Relaxed structures: P-1 In4Sn3O12(100) on R-3c CaCO3(21-34)

1 cell of In4Sn3O12(100) on 1 of CaCO3(21-34), with [010] along [01-1-1]; the film is strained by +3.0% and +0.1% in the plane and −1.5% along its normal. The learned potential PET-MAD placed the film on the substrate, for up to three pairs of terminations. DFT then relaxed up to 6 Å on each side of the interface, with the rest of the substrate held and the rest of the film rigid, and the same atoms of each slab alone.

The strained slab of P-1 In4Sn3O12(100) alone (32 In, 96 O and 24 Sn atoms), relaxed in r2SCAN+rVV10:
152
Lattice="6.2966 0 0 -2.316 12.6335 0 0 0 35.84" pbc="T T F"
O 0.342 7.649 6.59
O 1.273 1.446 6.67
O 3.912 6.335 6.741
O 5.027 0.045 6.792
In 3.048 0.577 6.984
Sn 2.042 6.912 7.096
O 1.795 4.783 7.211
O 0.6 11.031 7.265
In 3.866 4.37 7.59
In 2.675 10.705 7.611
O 3.116 8.665 7.824
O 4.346 2.36 7.939
Sn -0.05 1.099 8.104
In -1.085 7.447 8.11
O -1.978 11.653 8.61
O -0.856 5.237 8.689
O 1.564 6.678 9.049
O 2.614 0.477 9.074
Sn 1.048 4.662 9.122
Sn -0.082 11.051 9.169
O 0.661 2.67 9.311
O -0.439 9.049 9.442
O 3.007 4.074 9.629
O 1.909 10.528 9.682
O 5.269 0.838 10.032
Sn 3.545 2.034 9.952
In 2.382 8.39 9.97
O 4.227 7.196 10.145
In 4.513 5.222 10.875
In 3.347 11.53 10.945
O 0.407 4.94 11.046
O -0.819 11.207 11.029
In 0.252 2.239 11.408
Sn -0.936 8.527 11.422
O 2.351 1.625 11.543
O 4.596 3.086 11.466
O 1.08 7.896 11.553
O 3.487 9.363 11.6
O 2.964 5.184 12.489
O -0.951 6.692 12.549
O 0.099 0.339 12.563
Sn 1.091 6.038 12.632
O 1.842 11.477 12.603
In -0.106 12.327 12.645
In 3.078 3.058 13.144
O 0.921 3.285 13.097
O -0.302 9.553 13.09
In 1.917 9.379 13.231
O 2.268 7.388 13.86
O 3.506 1.106 13.97
In 4.143 6.164 14.176
Sn 2.937 12.495 14.155
O 3.401 10.442 14.446
O 4.471 3.974 14.509
O 0.518 5.505 14.568
O -0.636 11.904 14.707
Sn 0.138 3.474 14.947
Sn -0.983 9.846 15.01
O -0.207 1.417 15.251
O -1.363 7.815 15.389
O 2.049 2.877 15.508
O 0.98 9.346 15.45
Sn 2.517 0.826 15.803
In 1.308 7.156 15.781
O 1.947 12.214 15.988
O 3.183 5.929 16.097
In 3.532 3.939 16.726
In 2.375 10.262 16.814
O -0.546 3.767 16.866
O -1.763 10.034 16.863
In 5.561 0.992 17.313
Sn 4.358 7.282 17.324
O 1.376 0.347 17.395
O 3.613 1.841 17.356
O 0.103 6.628 17.407
O 2.486 8.136 17.469
O 1.987 3.944 18.377
O 4.37 5.452 18.436
Sn 0.114 4.797 18.519
O 0.866 10.237 18.49
In -1.083 11.087 18.533
O 3.103 11.732 18.451
In 2.102 1.818 19.031
O -0.056 2.045 18.984
O -1.278 8.312 18.977
In 0.941 8.139 19.119
O 1.291 6.148 19.747
O 0.214 12.5 19.857
Sn 1.961 11.255 20.042
In 3.166 4.923 20.063
O 2.425 9.202 20.333
O 3.495 2.734 20.397
O -0.459 4.265 20.455
O -1.613 10.663 20.594
Sn 5.458 2.234 20.834
Sn 4.337 8.606 20.898
O 5.114 0.177 21.139
O 3.957 6.575 21.276
O 0.004 8.106 21.338
O 1.073 1.637 21.395
In 0.332 5.916 21.669
Sn -0.776 12.219 21.69
O 0.971 10.974 21.875
O 2.206 4.689 21.985
In 2.556 2.699 22.613
O 3.557 8.794 22.75
In 1.399 9.022 22.701
O 4.774 2.527 22.753
O 2.636 0.601 23.243
Sn 3.382 6.042 23.211
In 2.269 12.386 23.2
O -0.874 5.388 23.294
O -1.917 11.74 23.282
O 1.509 6.896 23.356
O 1.011 2.704 24.264
O 3.4 4.176 24.288
O 2.13 10.451 24.296
Sn 5.421 3.545 24.424
O -0.117 8.995 24.378
In 4.228 9.84 24.44
O 5.302 0.877 24.817
O 4.076 7.141 24.797
In 1.137 0.545 24.907
In -0.034 6.852 24.971
O 0.256 4.876 25.7
O -0.795 11.238 25.822
In 2.109 3.687 25.881
Sn 0.935 10.048 25.891
O 2.575 1.55 26.17
O 1.469 8.006 26.215
O 4.917 3.034 26.41
O 3.821 9.406 26.535
Sn 4.564 1.027 26.68
Sn 3.43 7.414 26.722
O 2.912 5.401 26.799
O 1.876 11.597 26.774
O 0.165 0.427 27.24
O -0.961 6.829 27.157
In -0.724 4.621 27.751
Sn -1.774 10.971 27.754
O 0.129 9.722 27.914
O 1.361 3.417 28.031
In 1.805 1.375 28.247
In 0.609 7.707 28.26
O 3.884 1.052 28.591
O 2.684 7.302 28.638
Sn 2.445 5.166 28.759
In 1.427 11.499 28.867
O 0.571 5.751 29.114
O -0.55 12.04 29.068
O 3.197 10.628 29.189
O 4.144 4.417 29.263
